Relaxed crystal structures

GdNi4As2 (P42/mnm), relaxed in r2SCAN:
{"group": "P4_2/mnm", "cell": {"a": 7.254, "c": 3.731}, "sites": [["Gd", "2a", 0, 0, 0], ["Ni", "8i", 0.153, 0.5871, 0], ["As", "4f", 0.2812, 0.2812, 0]]}

CaNi4Ge2 (P42/mnm), relaxed in r2SCAN:
{"group": "P4_2/mnm", "cell": {"a": 7.271, "c": 3.694}, "sites": [["Ca", "2a", 0, 0, 0], ["Ni", "8i", 0.1549, 0.5832, 0], ["Ge", "4f", 0.2764, 0.2764, 0]]}

ScNi4Ga2 (P42/mnm), relaxed in PBE:
{"group": "P4_2/mnm", "cell": {"a": 7.036, "c": 3.865}, "sites": [["Sc", "2a", 0, 0, 0], ["Ni", "8i", 0.1461, 0.5958, 0], ["Ga", "4f", 0.2842, 0.2842, 0]]}

LuNi4Ga2 (P42/mnm), relaxed in r2SCAN:
{"group": "P4_2/mnm", "cell": {"a": 7.099, "c": 3.782}, "sites": [["Lu", "2a", 0, 0, 0], ["Ni", "8i", 0.1496, 0.5897, 0], ["Ga", "4f", 0.2806, 0.2806, 0]]}

CaNi4Zn2 (P42/mnm), relaxed in PBE:
{"group": "P4_2/mnm", "cell": {"a": 7.163, "c": 3.931}, "sites": [["Ca", "2a", 0, 0, 0], ["Ni", "8i", 0.1346, 0.596, 0], ["Zn", "4f", 0.2794, 0.2794, 0]]}

CaNi4Al2 (P42/mnm), relaxed in PBE:
{"group": "P4_2/mnm", "cell": {"a": 7.255, "c": 3.849}, "sites": [["Ca", "2a", 0, 0, 0], ["Ni", "8i", 0.1436, 0.5908, 0], ["Al", "4f", 0.2765, 0.2765, 0]]}
